Relaxed point defects in LiP3H2 (Cc)

Each is one defect in a periodic cell, named by the atoms that it adds and removes. Nearby atoms may have rearranged, and its site needn't be the most stable one. Unless it was free, the lattice is the bulk crystal's, which may come from another functional.

One interstitial P atom (H24Li12P37, charge -2, atomic moments summing to 0.5 μB), loosely relaxed in r2SCAN:
73
Lattice="-1.3855 5.1289 7.8337 1.3855 5.1289 -7.8337 -15.3089 -2.5644 0.0078" pbc="T T T"
H 0.07 4.446 -6.51
H -5.021 3.18 -5.658
P -8.004 2.933 -5.499
P -13.93 4.12 -5.525
P -9.974 2.129 -4.925
Li -2.212 3.968 -4.7
P -3.948 5.967 -4.543
H -10.482 3.258 -4.217
H -5.217 5.468 -4.139
P -13.432 2.668 -3.986
P -0.149 4.648 -3.357
Li -7.617 4.138 -3.314
P -9.184 1.064 -3.158
P -9.068 6.263 -3.094
P -3.364 2.273 -3.029
P -3.368 7.332 -2.97
H -10.402 0.501 -2.693
H -10.258 5.654 -2.607
H -0.455 5.827 -2.609
P -5.321 3.063 -2.424
H -0.923 2.36 -2.306
Li -13.069 3.942 -1.853
H -5.856 1.908 -1.784
P 0.114 3.187 -1.787
H -5.885 7.091 -1.699
P -8.631 2.486 -1.625
P -14.755 5.915 -1.589
P -8.687 7.736 -1.549
H -0.649 7.9 -1.108
P -10.556 3.335 -0.993
Li -2.899 1.12 -0.799
Li -2.874 6.08 -0.762
P -4.607 4.119 -0.608
H -11.058 2.221 -0.26
H -11.147 7.197 -0.298
H -5.782 -0.465 -0.183
H -5.873 4.611 -0.189
P -14.176 7.331 -0.057
P -13.878 2.626 0.144
P -0.752 5.384 0.54
P -0.818 0.422 0.559
Li -8.433 1.268 0.571
Li -8.277 6.505 0.562
P -9.647 4.383 0.746
P -9.977 -0.791 0.809
P -4.05 2.696 0.924
P -3.948 7.872 0.887
H -10.904 4.969 1.125
H -1.057 4.166 1.209
H -11.207 -0.247 1.272
P -6.037 1.969 1.527
P -5.937 7.159 1.479
P -12.938 3.849 1.587
Li -13.879 1.249 2.22
H -6.517 3.117 2.22
Li -14.048 6.016 2.153
P -9.463 2.885 2.29
P -0.595 6.649 2.376
H -1.25 2.082 2.749
H -1.988 6.515 2.698
P -11.584 2.447 2.885
Li -3.735 3.883 3.154
P -5.321 6.002 3.259
H -6.62 5.56 3.634
P -15.05 2.726 3.881
H -11.751 3.398 3.919
Li -9.051 4.071 4.453
P -1.652 4.453 4.511
H -2.236 5.523 5.26
P -6.697 3.063 5.433
Li -14.741 4.009 6
P -12.107 3.25 6.862
P -5.918 4.16 7.195

One interstitial H atom (H25Li12P36, charge +1), loosely relaxed in r2SCAN:
73
Lattice="-1.3855 5.1289 7.8337 1.3855 5.1289 -7.8337 -15.3089 -2.5644 0.0078" pbc="T T T"
H 0.094 4.449 -6.618
H -5.259 3.097 -5.643
P -8.262 3.044 -5.318
P -10.176 2.081 -4.81
Li -2.367 3.985 -4.654
P -3.916 6.061 -4.447
H -10.66 3.225 -4.119
P -13.49 2.754 -4.038
H -5.196 5.605 -4.024
P -0.173 4.633 -3.447
P -9.259 1.022 -3.072
Li -7.556 4.111 -3.123
P -9.283 6.101 -3.145
P -3.354 2.309 -2.943
P -3.332 7.472 -2.91
H -10.508 5.529 -2.709
H -0.636 5.762 -2.705
H -10.465 0.415 -2.625
P -5.315 3.065 -2.305
Li -13.16 3.978 -1.861
P -14.744 0.9 -1.706
P -14.721 6.035 -1.69
H -5.823 7.043 -1.686
H -5.82 1.917 -1.627
P -8.741 7.483 -1.57
P -8.763 2.459 -1.543
H -0.678 2.938 -1.271
H -0.661 8.092 -1.253
P -10.717 3.239 -0.896
Li -3.033 1.072 -0.743
Li -3.028 6.244 -0.726
P -4.567 4.157 -0.526
H -11.213 2.101 -0.199
H -5.922 -0.479 -0.108
P -14.178 2.298 -0.149
H -5.83 4.634 -0.063
H -11.172 7.093 -0.139
P -14.151 7.442 -0.139
Li -7.878 5.871 0.158
P -0.825 0.453 0.48
P -0.851 5.555 0.48
Li -8.241 1.225 0.601
P -9.955 -0.827 0.739
P -9.804 4.228 0.871
P -3.981 2.742 0.997
P -4.088 7.872 1.002
H -11.16 -0.222 1.183
H -1.315 4.421 1.213
H -10.935 4.946 1.343
P -5.973 2.037 1.593
P -6.053 7.083 1.571
H -8.995 7.069 1.89
Li -13.832 1.114 2.034
Li -13.945 6.229 2.028
P -15.391 -0.961 2.237
P -15.432 4.154 2.229
H -6.454 3.207 2.254
P -9.388 2.742 2.376
H -1.323 2.147 2.66
H -1.376 7.21 2.677
P -11.415 2.06 2.917
Li -3.713 3.99 3.184
P -5.34 6.017 3.375
H -11.913 3.214 3.586
P -14.844 2.752 3.771
H -6.6 5.527 3.818
P -1.517 4.634 4.394
Li -9.006 3.988 4.541
H -1.968 5.773 5.128
P -6.706 3.083 5.499
Li -14.557 3.965 5.945
P -12.099 3.064 6.917
P -6.037 4.166 7.308

One interstitial H atom (H25Li12P36, charge -1), loosely relaxed in r2SCAN:
73
Lattice="-1.3855 5.1289 7.8337 1.3855 5.1289 -7.8337 -15.3089 -2.5644 0.0078" pbc="T T T"
P -8.627 4.092 -6.879
H 0.084 4.542 -6.626
H -5.175 3.2 -5.562
P -7.966 2.592 -5.447
P -9.956 1.941 -4.777
Li -2.363 4.042 -4.635
P -3.907 6.103 -4.436
P -13.457 2.863 -4.083
H -10.407 3.119 -4.116
H -5.166 5.62 -3.988
P -0.153 4.756 -3.498
Li -7.724 3.86 -3.319
P -9.254 5.964 -3.137
P -9.259 0.861 -2.977
P -3.337 2.378 -2.902
P -3.315 7.523 -2.911
H -0.635 5.897 -2.788
H -10.502 5.444 -2.695
H -10.485 0.31 -2.513
P -5.312 3.141 -2.298
Li -13.016 4.038 -1.878
P -14.756 1.038 -1.736
P -14.669 6.101 -1.725
H -5.814 1.986 -1.631
H -5.779 7.106 -1.639
P -8.676 7.355 -1.569
P -8.716 2.311 -1.463
H -0.698 3.069 -1.333
H -0.602 8.108 -1.329
P -10.683 3.11 -0.87
Li -3.041 1.151 -0.709
Li -3.077 6.311 -0.706
P -4.603 4.224 -0.503
H -11.122 6.947 -0.258
H -11.187 1.991 -0.155
P -14.227 2.451 -0.173
H -5.892 -0.426 -0.09
H -12.683 0.336 -0.122
H -5.868 4.704 -0.066
P -14.129 7.469 -0.141
H -12.136 -0.147 0.162
P -0.803 0.513 0.444
P -0.871 5.734 0.492
Li -8.335 6.238 0.629
Li -8.501 0.972 0.685
P -9.851 4.159 0.901
P -4.02 2.805 1.022
P -4.052 7.94 1.026
H -1.334 4.601 1.228
H -11.051 4.765 1.366
P -6.002 2.029 1.592
P -6.035 7.181 1.611
Li -13.692 1.188 1.964
Li -13.677 6.326 2.073
P -15.356 -0.868 2.176
H -6.533 3.187 2.23
P -15.346 4.281 2.243
P -9.38 2.695 2.409
H -1.295 2.238 2.583
H -1.254 7.409 2.706
P -11.387 1.983 2.958
Li -3.711 4.06 3.201
P -5.307 6.098 3.393
H -11.822 3.115 3.711
P -14.8 2.854 3.772
H -6.56 5.601 3.839
P -1.476 4.724 4.375
Li -9.093 3.911 4.593
H -1.938 5.844 5.131
P -6.681 3.137 5.528
Li -14.299 4.013 6.08
P -11.99 3.008 6.979
P -6.004 4.229 7.328

Li in place of one P atom (H24Li13P35, charge +2), loosely relaxed in r2SCAN:
72
Lattice="-1.3855 5.1289 7.8337 1.3855 5.1289 -7.8337 -15.3089 -2.5644 0.0078" pbc="T T T"
P 0.789 5.472 -6.958
H -5.111 3.161 -5.53
P -8.031 2.737 -5.42
P -13.749 2.567 -4.862
P -10.015 2.011 -4.828
Li -2.503 4.05 -4.684
H -13.487 3.925 -4.539
P -3.917 6.13 -4.468
H -10.534 3.159 -4.161
H -5.216 5.71 -4.073
P -0.248 4.832 -3.628
Li -7.668 3.997 -3.267
P -9.245 0.946 -3.048
P -9.164 6.123 -3.016
P -3.283 2.378 -2.898
H -0.255 6.059 -2.922
P -3.323 7.535 -2.927
H -10.465 0.368 -2.606
H -10.422 5.613 -2.59
P -5.281 3.109 -2.318
P -14.794 0.898 -2.007
H -0.74 2.79 -1.906
H -5.813 6.984 -1.758
P -14.733 5.997 -1.669
H -5.758 1.958 -1.613
P -8.765 2.401 -1.525
P -8.656 7.574 -1.493
Li -13.176 3.889 -1.248
H -0.709 8.158 -1.229
Li -3.567 1.123 -0.812
P -10.747 3.062 -0.835
Li -3.161 6.33 -0.793
P -4.62 4.271 -0.561
H -11.119 7.088 -0.231
H -6.09 -0.686 -0.061
P -14.53 1.882 -0.095
H -11.144 1.915 -0.087
H -5.901 4.67 -0.092
P -14.047 7.396 -0.149
P -1 5.62 0.439
Li -8.317 1.143 0.621
Li -1.375 2.768 0.617
Li -8.325 6.292 0.652
P -9.914 -0.932 0.9
P -9.899 4.2 0.882
H -1.411 9.426 0.872
P -3.961 2.891 0.976
P -4.039 7.887 1.013
H -1.797 4.721 1.244
H -11.145 -0.37 1.344
H -11.115 4.736 1.396
P -5.93 2.083 1.551
P -6.003 7.122 1.652
Li -13.412 5.989 1.871
Li -13.408 1.248 2.084
H -6.42 3.26 2.189
P -15.342 4.093 2.172
P -9.289 2.779 2.392
H -1.231 7.258 2.646
P -11.266 2.107 3.041
Li -3.761 4.036 3.206
P -5.273 6.057 3.437
P -14.804 2.663 3.704
H -11.739 3.273 3.714
H -6.529 5.6 3.92
P -1.468 4.504 4.325
Li -9 4.044 4.557
H -1.974 5.658 4.994
P -6.731 3.064 5.481
Li -14.328 3.921 5.888
P -12.039 3.131 6.936
P -6.164 4.12 7.332

Li in place of one P atom (H24Li13P35, charge -2), loosely relaxed in r2SCAN:
72
Lattice="-1.3855 5.1289 7.8337 1.3855 5.1289 -7.8337 -15.3089 -2.5644 0.0078" pbc="T T T"
H -0.057 5.162 -6.769
Li -12.739 1.517 -5.659
H -5.009 3.253 -5.624
P -8.016 2.726 -5.497
Li -0.091 6.598 -5.319
P -10.029 2.034 -4.886
H -1.822 6.513 -4.822
Li -2.174 4.501 -4.707
P -4.211 6.13 -4.522
H -10.471 3.199 -4.201
H -5.618 6.111 -4.208
P -13.362 3.281 -3.98
Li -7.594 3.993 -3.351
P 0.143 4.848 -3.399
P -9.257 0.965 -3.106
P -3.191 2.549 -3.065
P -9.256 6.028 -3.14
P -3.489 7.46 -2.951
H -10.488 5.442 -2.743
H -10.492 0.441 -2.639
P -5.217 3.203 -2.482
H -0.543 5.71 -2.475
P -14.499 0.864 -1.833
H -5.676 2.016 -1.837
P -8.677 2.383 -1.578
Li -13.11 3.874 -1.641
P -8.782 7.446 -1.573
H -0.453 2.835 -1.547
H -5.925 7.219 -1.49
P -14.613 6.011 -1.447
Li -2.941 1.189 -0.988
H -0.578 8.111 -1.039
P -10.623 3.156 -0.876
Li -2.93 6.315 -0.752
P -4.554 4.257 -0.647
H -11.096 1.999 -0.194
H -5.827 4.733 -0.226
H -11.261 7.107 -0.245
H -5.806 -0.299 -0.116
P -14.229 7.681 -0.1
P -14.08 1.965 -0.005
P -0.811 0.996 0.191
P -0.719 5.407 0.479
Li -8.262 1.162 0.597
Li -8.215 6.298 0.622
P -9.897 -0.966 0.801
P -3.967 2.779 0.836
P -9.77 4.169 0.903
P -3.901 8.116 0.933
H -1.381 4.313 1.13
H -11.1 -0.365 1.259
H -10.974 4.773 1.358
P -5.976 2.157 1.465
P -5.841 7.264 1.517
Li -14.398 0.285 2.055
H -6.433 3.363 2.075
P -15.331 3.942 2.299
P -9.321 2.698 2.415
H -1.291 6.933 2.769
P -11.337 1.927 2.869
Li -3.492 3.451 3.182
P -5.046 6.18 3.278
H -11.906 3.078 3.489
H -6.284 5.645 3.731
P -14.735 2.44 3.765
P -1.374 4.247 4.423
Li -9.068 3.959 4.574
H -1.981 5.424 4.974
P -6.78 3.154 5.555
Li -14.45 3.857 5.858
P -12.124 3.096 6.881
P -5.953 4.337 7.218

Li in place of one P atom (H24Li13P35, charge +1, atomic moments summing to 0.5 μB), loosely relaxed in r2SCAN:
72
Lattice="-1.3855 5.1289 7.8337 1.3855 5.1289 -7.8337 -15.3089 -2.5644 0.0078" pbc="T T T"
H -5.126 3.224 -5.604
P -8.097 2.823 -5.47
P -10.114 2.13 -4.912
Li -2.327 4.038 -4.666
H -13.811 3.942 -4.488
P -3.844 6.107 -4.471
H -10.578 3.276 -4.202
H -5.13 5.654 -4.07
P -13.454 2.721 -3.839
P -0.211 4.739 -3.356
Li -7.648 4.028 -3.297
P -9.34 1.021 -3.149
P -3.323 2.341 -2.976
P -9.124 6.179 -3.022
P -3.294 7.541 -2.94
H -10.564 0.47 -2.686
H -10.387 5.66 -2.626
H -0.617 5.778 -2.464
P -5.293 3.099 -2.356
P -14.918 0.722 -1.791
H -5.791 1.954 -1.666
P -14.628 5.789 -1.72
H -5.791 7.092 -1.737
P -8.764 2.41 -1.589
H -0.86 2.634 -1.643
Li -13.163 3.587 -1.508
P -8.677 7.657 -1.505
H -0.662 8.044 -1.402
Li -3.048 1.056 -0.839
P -10.697 3.115 -0.809
Li -3.106 6.313 -0.784
P -4.57 4.218 -0.589
P -14.238 7.535 -0.436
H -11.184 7.203 -0.294
H -5.893 -0.455 -0.128
H -11.075 1.966 -0.051
H -5.842 4.612 -0.091
P -14.571 1.723 0.097
P -0.757 0.416 0.431
P -1.001 5.531 0.515
Li -8.273 1.184 0.577
Li -8.346 6.38 0.625
P -9.935 -0.844 0.843
H -1.398 9.439 0.751
P -3.913 2.791 0.91
P -9.812 4.248 0.881
P -4.029 7.929 0.98
H -11.152 -0.236 1.263
H -1.879 4.696 1.307
H -11.026 4.766 1.411
P -6.022 7.2 1.549
P -5.882 2.062 1.552
Li -1.238 2.71 1.565
Li -14.043 6.498 1.973
Li -13.32 1.222 2.162
H -6.34 3.251 2.194
P -15.43 4.09 2.233
P -9.198 2.819 2.388
H -1.376 7.061 2.764
P -11.178 2.155 3.019
Li -3.866 4.032 3.116
P -5.341 6.086 3.322
P -14.712 2.666 3.707
H -11.652 3.329 3.673
H -6.605 5.612 3.767
P -1.198 4.038 4.082
Li -9.014 4.117 4.546
H -2.138 5.039 4.51
P -6.678 3.143 5.469
Li -14.398 4.028 5.812
P -12.072 3.233 6.876
P -6.005 4.208 7.28

Li in place of one P atom (H24Li13P35, charge -1, atomic moments summing to 0.5 μB), loosely relaxed in r2SCAN:
72
Lattice="-1.3855 5.1289 7.8337 1.3855 5.1289 -7.8337 -15.3089 -2.5644 0.0078" pbc="T T T"
H 0.112 4.955 -6.676
H -5.027 3.281 -5.598
P -8.015 2.748 -5.501
P -10.006 2.03 -4.875
H -1.999 6.212 -4.923
Li -2.285 4.366 -4.703
P -4.201 6.104 -4.437
P -13.597 3.305 -4.257
H -10.461 3.179 -4.169
H -5.608 6.259 -4.089
P 0.037 4.816 -3.475
Li -7.526 4.006 -3.338
P -9.184 0.955 -3.116
P -9.166 6.066 -3.141
P -3.199 2.464 -2.956
P -3.378 7.486 -2.957
H -10.378 5.465 -2.707
H -10.395 0.379 -2.646
H -0.596 5.707 -2.553
P -5.185 3.173 -2.32
P -14.475 0.875 -1.902
Li -13.15 3.828 -1.764
H -5.657 2 -1.657
P -8.665 2.397 -1.59
H -0.411 2.804 -1.632
P -14.641 5.984 -1.559
P -8.681 7.497 -1.588
H -5.811 7.166 -1.505
H -0.606 8.104 -1.131
P -10.657 3.098 -0.957
Li -2.874 1.157 -0.804
Li -2.948 6.319 -0.752
P -4.478 4.244 -0.513
H -11.103 1.941 -0.257
H -11.166 7.105 -0.292
P -14.108 7.582 -0.176
H -5.74 -0.334 -0.061
P -14.086 1.978 -0.07
H -5.748 4.703 -0.066
P -0.638 0.874 0.417
P -0.725 5.424 0.41
Li -8.244 1.194 0.595
Li -8.268 6.299 0.604
P -9.866 -0.942 0.788
P -9.882 4.195 0.815
P -3.905 2.753 0.99
P -3.914 8.011 1.012
H -1.385 4.346 1.089
H -11.083 -0.345 1.215
H -11.114 4.754 1.252
P -5.927 2.12 1.544
P -5.904 7.255 1.571
Li -14.321 0.44 2.069
Li -14.008 6.522 2.091
H -6.38 3.326 2.158
P -15.347 3.967 2.227
P -9.351 2.767 2.345
Li -1.863 1.954 2.593
H -1.316 6.964 2.665
P -11.326 1.94 2.878
Li -3.87 3.987 3.192
P -5.226 6.173 3.374
H -11.897 3.078 3.522
P -14.768 2.489 3.723
H -6.501 5.737 3.828
P -1.404 4.228 4.31
Li -8.967 3.975 4.532
H -2.089 5.372 4.845
P -6.686 3.139 5.58
Li -14.362 3.862 5.822
P -12.044 3.11 6.848
P -5.889 4.273 7.3

Li in place of one H atom (H23Li13P36, charge +2), loosely relaxed in r2SCAN:
72
Lattice="-1.3855 5.1289 7.8337 1.3855 5.1289 -7.8337 -15.3089 -2.5644 0.0078" pbc="T T T"
H 0.12 4.433 -6.529
P -8.139 2.529 -5.972
H -5.115 3.191 -5.653
P -10.104 2.044 -5.012
Li -2.354 4.039 -4.726
H -10.41 3.33 -4.5
P -3.858 6.119 -4.525
H -5.145 5.703 -4.082
P -13.505 2.842 -3.98
P -0.227 4.772 -3.444
P -9.288 1.019 -3.198
Li -7.559 4.096 -3.145
P -9.249 6.091 -3.06
P -3.304 2.356 -2.998
P -3.221 7.531 -3.006
H -10.518 0.42 -2.823
H -0.691 5.912 -2.72
H -10.477 5.645 -2.504
P -5.287 3.078 -2.396
Li -13.21 3.964 -1.828
H -5.669 7.068 -1.752
P -14.93 1.003 -1.688
H -5.771 1.932 -1.699
P -14.778 5.998 -1.723
P -8.822 2.435 -1.641
P -8.449 7.447 -1.53
H -0.917 3.182 -1.261
H -0.725 8.08 -1.279
P -10.765 3.206 -0.911
Li -3.009 1.121 -0.804
Li -3.04 6.289 -0.826
P -4.575 4.221 -0.633
P -10.204 7.801 -0.324
H -5.842 -0.453 -0.179
H -11.264 2.051 -0.245
H -5.849 4.664 -0.171
P -14.2 7.431 -0.19
P -14.246 2.337 -0.113
Li -7.897 5.931 0.388
Li -12.1 6.342 0.43
P -0.833 0.437 0.538
Li -8.113 1.295 0.529
P -0.926 5.591 0.48
P -9.827 -0.656 0.857
P -3.944 2.823 0.893
P -9.801 4.125 0.88
P -3.989 7.921 0.935
H -1.413 4.438 1.17
H -11.167 -0.392 1.251
H -10.957 4.778 1.42
P -5.918 2.118 1.53
P -5.957 7.172 1.53
Li -13.802 1.15 2.047
Li -14.424 6.323 2.091
P -15.372 -0.913 2.245
H -6.385 3.284 2.211
P -15.605 4.164 2.269
P -9.36 2.65 2.381
H -1.316 2.203 2.618
H -1.585 7.076 2.748
P -11.396 2.042 3
Li -3.691 4.045 3.07
P -5.262 6.067 3.308
H -11.821 3.244 3.634
H -6.524 5.575 3.745
P -14.856 2.778 3.769
P -1.525 4.613 4.362
Li -8.853 4.033 4.475
H -2.009 5.735 5.11
P -6.588 3.119 5.434
Li -14.981 4.036 5.875
P -5.946 4.215 7.243

Li in place of one H atom (H23Li13P36, charge +1, atomic moments summing to 0.5 μB), loosely relaxed in r2SCAN:
72
Lattice="-1.3855 5.1289 7.8337 1.3855 5.1289 -7.8337 -15.3089 -2.5644 0.0078" pbc="T T T"
H 0.175 4.414 -6.562
H -5.13 3.214 -5.626
P -8.052 2.772 -5.487
P -10.059 2.068 -4.902
Li -2.364 4.01 -4.692
P -3.895 6.088 -4.493
H -10.604 3.212 -4.256
H -5.176 5.647 -4.063
P -13.502 2.812 -4.005
P -0.187 4.674 -3.436
Li -7.605 3.981 -3.305
P -9.285 0.973 -3.142
P -9.228 6.093 -3.137
P -3.325 2.332 -2.977
P -3.305 7.509 -2.966
H -10.494 0.364 -2.71
H -10.485 5.638 -2.655
H -0.672 5.791 -2.689
P -5.289 3.093 -2.349
Li -13.131 3.964 -1.861
P -14.749 0.935 -1.7
H -5.784 1.94 -1.67
P -14.699 6.01 -1.725
H -5.79 7.086 -1.72
P -8.707 7.622 -1.652
P -8.777 2.398 -1.599
H -0.685 2.975 -1.267
H -0.631 8.077 -1.255
P -10.761 3.139 -0.991
Li -2.997 1.095 -0.784
Li -3.045 6.269 -0.785
P -4.562 4.197 -0.574
H -11.273 2 -0.307
P -14.128 7.425 -0.18
H -5.867 -0.432 -0.149
P -14.191 2.328 -0.131
H -5.826 4.657 -0.112
P -0.778 0.417 0.512
P -0.877 5.576 0.463
Li -11.791 6.63 0.511
Li -8.239 1.189 0.577
Li -8.348 6.324 0.609
P -9.843 -0.887 0.788
P -9.974 4.204 0.785
P -3.952 2.773 0.94
P -4.033 7.916 0.946
H -11.078 -0.307 1.192
H -1.359 4.433 1.172
H -11.237 4.657 1.292
P -5.939 2.056 1.538
P -6.017 7.187 1.537
Li -13.768 1.131 2.035
Li -14.144 6.274 2.123
P -15.368 -0.933 2.235
H -6.424 3.228 2.19
P -15.514 4.162 2.238
P -9.377 2.785 2.301
H -1.318 2.178 2.596
H -1.48 7.145 2.696
P -11.356 2.035 2.907
Li -3.719 4.025 3.123
P -5.31 6.07 3.311
H -11.859 3.187 3.578
P -14.84 2.774 3.765
H -6.575 5.591 3.751
Li -8.891 4.118 4.393
P -1.509 4.628 4.383
H -1.971 5.75 5.138
P -6.674 3.119 5.458
Li -14.504 4.004 5.94
P -11.988 3.137 6.861
P -5.987 4.211 7.256

P in place of one Li atom (H24Li11P37, charge +2), loosely relaxed in r2SCAN:
72
Lattice="-1.3855 5.1289 7.8337 1.3855 5.1289 -7.8337 -15.3089 -2.5644 0.0078" pbc="T T T"
P -9.025 3.908 -6.976
H 0.031 4.458 -6.645
H -10.375 3.992 -6.531
H -5.101 3.254 -5.648
P -8.099 2.631 -5.446
Li -2.312 4.079 -4.717
P -4.132 6.188 -4.563
P -9.91 1.853 -4.471
P -13.463 2.838 -4.11
H -5.442 5.823 -4.142
H -10.386 3.027 -3.819
Li -7.394 4.114 -3.602
P -0.121 4.681 -3.474
P -9.097 5.99 -3.169
P -3.314 2.435 -2.984
P -3.428 7.534 -3.037
H -10.302 5.295 -2.878
P -9.074 0.835 -2.669
H -0.575 5.801 -2.711
P -5.304 3.187 -2.463
H -10.31 0.389 -2.129
Li -13.286 4.047 -1.952
H -5.827 2.06 -1.762
P -14.681 0.932 -1.747
P -14.786 6.087 -1.731
H -5.769 7.068 -1.575
P -8.822 7.42 -1.579
H -0.618 3.003 -1.285
H -0.746 8.171 -1.321
P -8.62 2.496 -1.238
P -10.69 3.12 -0.851
Li -3.029 1.123 -0.838
Li -2.946 6.328 -0.801
P -4.679 4.344 -0.689
H -11.367 6.728 -0.539
H -5.943 4.856 -0.295
P -14.096 2.342 -0.197
P -14.211 7.467 -0.159
H -5.905 -0.447 -0.081
H -11.121 1.961 -0.148
P -0.776 5.61 0.413
P -0.891 0.463 0.452
Li -8.275 6.343 0.612
P -8.116 1.529 0.794
P -4.243 2.824 0.814
P -9.982 4.323 0.841
P -3.992 7.956 0.955
H -1.239 4.464 1.132
H -11.21 4.658 1.465
P -5.979 7.22 1.536
P -6.178 2.421 1.631
Li -13.929 1.089 1.952
Li -13.857 6.276 2.065
P -15.485 -0.912 2.182
P -9.31 2.757 2.226
P -15.365 4.187 2.187
H -6.643 3.592 2.287
H -1.429 2.131 2.644
H -1.312 7.255 2.615
P -11.246 1.777 2.774
Li -3.718 4.064 3.1
H -11.693 3.004 3.339
P -5.301 6.13 3.332
P -14.812 2.755 3.716
H -6.58 5.691 3.776
P -1.515 4.683 4.323
Li -8.972 3.894 4.715
H -1.954 5.846 5.026
P -6.748 3.108 5.553
Li -14.541 3.95 5.903
P -12.276 2.85 6.804
P -6.013 4.253 7.293

P in place of one Li atom (H24Li11P37, charge -2), loosely relaxed in r2SCAN:
72
Lattice="-1.3855 5.1289 7.8337 1.3855 5.1289 -7.8337 -15.3089 -2.5644 0.0078" pbc="T T T"
P -8.599 3.987 -7.025
H -0.029 4.615 -6.69
H -5.22 3.18 -5.554
P -8.123 2.505 -5.516
P -10.159 1.876 -4.997
Li -2.196 4.125 -4.746
H -10.583 3.061 -4.326
P -3.511 6.221 -4.325
P -13.423 2.865 -4.09
H -4.704 5.559 -3.9
P -0.081 4.703 -3.461
Li -7.453 3.883 -3.449
P -9.579 0.774 -3.191
P -3.149 2.551 -3.055
P -9.315 5.884 -3.124
P -3.196 7.72 -2.794
H -10.873 0.41 -2.721
H -10.511 5.268 -2.66
H -0.571 5.813 -2.71
P -5.141 3.149 -2.366
P -8.905 2.43 -1.853
Li -13.099 3.996 -1.848
P -14.647 0.982 -1.706
P -14.709 6.108 -1.709
H -5.742 7.118 -1.746
P -8.802 7.275 -1.542
H -0.582 2.96 -1.354
H -0.638 8.114 -1.299
H -6.595 2.078 -0.989
Li -3.337 1.331 -0.893
P -10.846 2.969 -0.932
Li -3.123 6.408 -0.671
P -4.492 4.274 -0.611
H -11.164 1.721 -0.325
H -11.305 6.842 -0.308
H -6.076 -0.358 -0.231
P -7.745 1.685 -0.233
H -5.787 4.647 -0.163
P -14.216 2.394 -0.114
P -14.203 7.504 -0.131
P -0.882 0.595 0.417
P -0.908 5.665 0.463
Li -8.356 6.032 0.63
P -10.012 3.985 0.875
P -3.782 2.952 1.014
P -4.116 8.098 0.956
H -1.41 4.549 1.197
H -11.238 -0.64 1.273
H -11.276 4.515 1.279
P -6.033 7.207 1.582
P -5.672 2.02 1.681
Li -13.858 6.276 2.002
Li -13.813 1.214 2.075
P -15.397 -0.864 2.189
P -15.464 4.257 2.209
H -6.313 3.127 2.314
P -9.543 2.546 2.414
H -1.325 2.23 2.639
H -1.401 7.356 2.628
P -11.538 1.984 3.075
Li -3.735 4.132 3.168
P -5.159 6.191 3.359
P -14.907 2.874 3.781
H -11.996 3.073 3.886
H -6.402 5.741 3.897
P -1.57 4.708 4.397
Li -9.217 3.855 4.56
H -2.067 5.81 5.158
P -6.675 3.173 5.435
Li -14.427 3.975 5.991
P -12.171 2.881 6.896
P -6.154 4.339 7.238

P in place of one Li atom (H24Li11P37, charge +1, atomic moments summing to 0.5 μB), relaxed in r2SCAN:
72
Lattice="-1.3855 5.1289 7.8337 1.3855 5.1289 -7.8337 -15.3089 -2.5644 0.0078" pbc="T T T"
H 0.065 4.463 -6.656
P -8.201 2.768 -5.621
H -5.182 3.216 -5.531
P -10.062 1.915 -4.849
Li -2.336 4.055 -4.623
P -3.921 6.151 -4.295
H -10.584 3.05 -4.165
P -13.468 2.788 -4.11
H -5.178 5.68 -3.828
Li -7.525 4.039 -3.572
P -0.139 4.676 -3.475
P -9.068 6.064 -3.178
P -9.213 0.901 -3.065
P -3.349 2.425 -2.881
H -10.298 5.424 -2.862
P -3.324 7.597 -2.812
H -0.581 5.802 -2.715
H -10.423 0.397 -2.516
P -5.365 3.131 -2.371
Li -13.135 3.992 -1.931
P -14.691 0.925 -1.755
P -14.695 6.063 -1.75
H -5.87 1.969 -1.721
P -8.676 2.496 -1.673
H -5.787 7.08 -1.565
P -8.783 7.531 -1.619
H -0.623 2.966 -1.312
H -0.635 8.092 -1.346
P -10.666 3.065 -0.985
Li -3.104 1.137 -0.71
P -4.793 4.267 -0.56
Li -3.068 6.291 -0.649
H -11.311 6.846 -0.572
H -11.031 1.885 -0.269
P -14.135 2.33 -0.199
H -6.077 4.738 -0.18
P -14.186 7.481 -0.192
H -5.975 -0.439 -0.003
P -0.868 0.468 0.437
P -0.817 5.583 0.419
Li -8.341 6.393 0.563
P -10.437 -1.028 0.696
P -9.913 4.271 0.692
P -4.29 2.801 0.97
H -11.803 -0.995 1.096
P -7.997 1.458 1.091
P -4.066 7.958 1.058
H -1.261 4.447 1.165
H -11.154 4.653 1.266
P -6.043 7.196 1.643
P -6.166 2.309 1.935
Li -13.808 1.088 1.951
Li -13.83 6.257 1.995
P -15.413 -0.934 2.175
P -9.239 2.845 2.236
P -15.38 4.182 2.163
H -1.337 2.171 2.62
H -1.316 7.256 2.613
H -6.566 3.458 2.662
P -11.184 1.865 2.771
Li -3.727 4.06 3.182
H -11.649 3.083 3.347
P -5.311 6.118 3.431
P -14.797 2.76 3.686
H -6.571 5.637 3.889
P -1.481 4.645 4.31
Li -8.967 3.996 4.616
H -1.935 5.79 5.032
P -6.723 3.134 5.613
Li -14.524 3.969 5.855
P -12.249 2.945 6.694
P -6.075 4.262 7.395
